Relaxed crystal structures

Cs2Cd2S3 (C2/m), relaxed in r2SCAN+rVV10:
{"group": "C2/m", "cell": {"a": 14.138, "b": 4.254, "c": 8.688, "beta": 124.22}, "sites": [["Cs", "4i", 0.4357, 0, 0.6525], ["Cd", "4i", 0.1962, 0, 0.0776], ["S", "2a", 0, 0, 0], ["S", "4i", 0.1855, 0, 0.7607]]}
